Relaxed structures: Sc3PtC

One point defect at a time was put into Sc3PtC: C vacancy; Sc vacancy (15-fold site); Pt-on-Sc antisite (15-fold site). The perfect cell has 30 atoms. Its lattice was held, and the atoms relaxed.

Sc3PtC (Imma), relaxed in r2SCAN:
{"group": "Imma", "cell": {"a": 6.316, "b": 8.791, "c": 6.271}, "sites": [["C", "4a", 0, 0, 0], ["Pt", "4e", 0, 0.25, 0.5112], ["Sc", "4e", 0, 0.25, 0.0879], ["Sc", "8g", 0.25, 0.0471, 0.75]]}

Sc3PtC (Imma), relaxed in PBEsol:
{"group": "Imma", "cell": {"a": 6.239, "b": 8.712, "c": 6.243}, "sites": [["C", "4a", 0, 0, 0], ["Pt", "4e", 0, 0.25, 0.5104], ["Sc", "4e", 0, 0.25, 0.0868], ["Sc", "8g", 0.25, 0.0466, 0.75]]}

Sc3PtC (Imma), relaxed in r2SCAN+D3(BJ):
{"group": "Imma", "cell": {"a": 6.278, "b": 8.739, "c": 6.245}, "sites": [["C", "4a", 0, 0, 0], ["Pt", "4e", 0, 0.25, 0.5104], ["Sc", "4e", 0, 0.25, 0.0872], ["Sc", "8g", 0.25, 0.0466, 0.75]]}

A neutral C vacancy in Sc3PtC (Imma), 30-atom cell, relaxed in r2SCAN:
{"group": "C2/m", "cell": {"a": 10.798, "b": 18.949, "c": 6.271, "beta": 125.5}, "sites": [["C", "2d", 0, 0.5, 0.5], ["C", "4g", 0, 0.3345, 0], ["C", "4h", 0, 0.1683, 0.5], ["Pt", "4i", 0.2348, 0, 0.7504], ["Pt", "8j", 0.2406, 0.1621, 0.2298], ["Sc", "4i", 0.2436, 0.5, 0.6525], ["Sc", "8j", 0.0426, 0.086, 0.7883], ["Sc", "8j", 0.0501, 0.2511, 0.7995], ["Sc", "8j", 0.0551, 0.4169, 0.8052], ["Sc", "8j", 0.2498, 0.3335, 0.34]]}

A neutral C vacancy in Sc3PtC (Imma), 30-atom cell, relaxed in PBEsol:
{"group": "C2/m", "cell": {"a": 10.718, "b": 18.717, "c": 6.243, "beta": 125.63}, "sites": [["C", "2d", 0, 0.5, 0.5], ["C", "4g", 0, 0.3342, 0], ["C", "4h", 0, 0.1679, 0.5], ["Pt", "4i", 0.2369, 0, 0.7509], ["Pt", "8j", 0.2414, 0.1624, 0.2314], ["Sc", "4i", 0.2442, 0.5, 0.6551], ["Sc", "8j", 0.0428, 0.0857, 0.7884], ["Sc", "8j", 0.0491, 0.2509, 0.7984], ["Sc", "8j", 0.0532, 0.4168, 0.8033], ["Sc", "8j", 0.2498, 0.3335, 0.3382]]}

A neutral C vacancy in Sc3PtC (Imma), 30-atom cell, relaxed in r2SCAN+D3(BJ):
{"group": "C2/m", "cell": {"a": 10.742, "b": 18.835, "c": 6.245, "beta": 125.55}, "sites": [["C", "2b", 0, 0.5, 0], ["C", "4g", 0, 0.168, 0], ["C", "4h", 0, 0.3344, 0.5], ["Pt", "4i", 0.2356, 0, 0.2499], ["Pt", "8j", 0.2409, 0.1623, 0.7308], ["Sc", "4i", 0.2444, 0.5, 0.1551], ["Sc", "8j", 0.042, 0.0857, 0.2881], ["Sc", "8j", 0.0493, 0.251, 0.2986], ["Sc", "8j", 0.0539, 0.4169, 0.3041], ["Sc", "8j", 0.2498, 0.3334, 0.8392]]}

A neutral Sc vacancy (15-fold site) in Sc3PtC (Imma), 30-atom cell, relaxed in r2SCAN:
{"group": "Imm2", "cell": {"a": 8.791, "b": 18.949, "c": 6.271}, "sites": [["C", "4c", 0.2388, 0, 0.2407], ["C", "8e", 0.2479, 0.3356, 0.2559], ["Pt", "2a", 0, 0, 0.7229], ["Pt", "2b", 0, 0.5, 0.2316], ["Pt", "4d", 0, 0.1701, 0.2663], ["Pt", "4d", 0, 0.3259, 0.7428], ["Sc", "2a", 0, 0, 0.1489], ["Sc", "4d", 0, 0.1602, 0.834], ["Sc", "4d", 0, 0.3242, 0.1739], ["Sc", "8e", 0.1878, 0.4193, 0.5014], ["Sc", "8e", 0.2078, 0.2515, 0.5108], ["Sc", "8e", 0.2177, 0.0824, 0.493]]}

A neutral Sc vacancy (15-fold site) in Sc3PtC (Imma), 30-atom cell, relaxed in PBEsol:
{"group": "Imm2", "cell": {"a": 8.712, "b": 18.717, "c": 6.243}, "sites": [["C", "4c", 0.2402, 0, 0.2404], ["C", "8e", 0.2478, 0.3355, 0.2562], ["Pt", "2a", 0, 0, 0.7242], ["Pt", "2b", 0, 0.5, 0.2279], ["Pt", "4d", 0, 0.1689, 0.2658], ["Pt", "4d", 0, 0.3258, 0.7444], ["Sc", "2a", 0, 0, 0.153], ["Sc", "4d", 0, 0.1592, 0.8332], ["Sc", "4d", 0, 0.3233, 0.1741], ["Sc", "8e", 0.1876, 0.419, 0.5014], ["Sc", "8e", 0.2078, 0.2511, 0.5095], ["Sc", "8e", 0.221, 0.0823, 0.4935]]}

A neutral Sc vacancy (15-fold site) in Sc3PtC (Imma), 30-atom cell, relaxed in r2SCAN+D3(BJ):
{"group": "Imm2", "cell": {"a": 8.739, "b": 18.835, "c": 6.245}, "sites": [["C", "4c", 0.2403, 0.5, 0.7601], ["C", "8e", 0.2481, 0.1645, 0.7435], ["Pt", "2a", 0, 0, 0.7752], ["Pt", "2b", 0, 0.5, 0.2767], ["Pt", "4d", 0, 0.1731, 0.2556], ["Pt", "4d", 0, 0.3304, 0.7334], ["Sc", "2b", 0, 0.5, 0.8481], ["Sc", "4d", 0, 0.1765, 0.8251], ["Sc", "4d", 0, 0.3407, 0.1663], ["Sc", "8e", 0.1874, 0.0805, 0.5002], ["Sc", "8e", 0.208, 0.2481, 0.4872], ["Sc", "8e", 0.2213, 0.4174, 0.508]]}

A neutral Pt-on-Sc antisite (15-fold site) in Sc3PtC (Imma), 30-atom cell, relaxed in r2SCAN:
{"group": "Imm2", "cell": {"a": 8.791, "b": 18.949, "c": 6.271}, "sites": [["C", "4c", 0.25, 0, 0.2444], ["C", "8e", 0.2465, 0.3343, 0.2562], ["Pt", "2a", 0, 0, 0.7324], ["Pt", "2b", 0, 0.5, 0.2232], ["Pt", "2b", 0, 0.5, 0.7912], ["Pt", "4d", 0, 0.1686, 0.2708], ["Pt", "4d", 0, 0.3368, 0.7468], ["Sc", "2a", 0, 0, 0.169], ["Sc", "4d", 0, 0.157, 0.8388], ["Sc", "4d", 0, 0.3192, 0.1688], ["Sc", "8e", 0.1886, 0.4208, 0.4906], ["Sc", "8e", 0.201, 0.2547, 0.5244], ["Sc", "8e", 0.2254, 0.0849, 0.49]]}

A neutral Pt-on-Sc antisite (15-fold site) in Sc3PtC (Imma), 30-atom cell, relaxed in PBEsol:
{"group": "Imm2", "cell": {"a": 8.712, "b": 18.717, "c": 6.243}, "sites": [["C", "4c", 0.249, 0.5, 0.7444], ["C", "8e", 0.2467, 0.3341, 0.2559], ["Pt", "2a", 0, 0, 0.7324], ["Pt", "2b", 0, 0.5, 0.2232], ["Pt", "2b", 0, 0.5, 0.7906], ["Pt", "4d", 0, 0.1676, 0.2699], ["Pt", "4d", 0, 0.3366, 0.7486], ["Sc", "2a", 0, 0, 0.1715], ["Sc", "4d", 0, 0.1568, 0.8371], ["Sc", "4d", 0, 0.3189, 0.1699], ["Sc", "8e", 0.1891, 0.4204, 0.4911], ["Sc", "8e", 0.2014, 0.2543, 0.5226], ["Sc", "8e", 0.2272, 0.0848, 0.491]]}

A neutral Pt-on-Sc antisite (15-fold site) in Sc3PtC (Imma), 30-atom cell, relaxed in r2SCAN+D3(BJ):
{"group": "Imm2", "cell": {"a": 8.739, "b": 18.835, "c": 6.245}, "sites": [["C", "4c", 0.2498, 0.5, 0.7557], ["C", "8e", 0.2466, 0.1658, 0.7437], ["Pt", "2a", 0, 0, 0.2093], ["Pt", "2a", 0, 0, 0.7775], ["Pt", "2b", 0, 0.5, 0.2675], ["Pt", "4d", 0, 0.1632, 0.252], ["Pt", "4d", 0, 0.3317, 0.7298], ["Sc", "2b", 0, 0.5, 0.8304], ["Sc", "4d", 0, 0.1808, 0.8305], ["Sc", "4d", 0, 0.343, 0.1618], ["Sc", "8e", 0.1892, 0.0793, 0.5097], ["Sc", "8e", 0.2015, 0.2453, 0.4754], ["Sc", "8e", 0.2259, 0.415, 0.5101]]}
